Relaxed structures from a DFT study of gaseous YCl2; name: yttrium dichloride

They can include metastable forms and fragments. An ion may have rearranged or come apart. Learned potentials proposed many of the starting structures.

The cation of YCl2 (2 Cl and 1 Y atoms, charge +1, singlet), relaxed in ωB97X-D3(BJ):
3
pbc="F F F"
Y -0.399 -0.082 0.745
Cl 1.921 -0.244 0.518
Cl -1.521 0.326 -1.263

The anion of YCl2 (2 Cl and 1 Y atoms, charge -1, singlet), relaxed in ωB97X-D3(BJ):
3
pbc="F F F"
Y -0.002 0.021 0.009
Cl 2.117 -0.391 1.28
Cl -2.115 0.369 -1.289
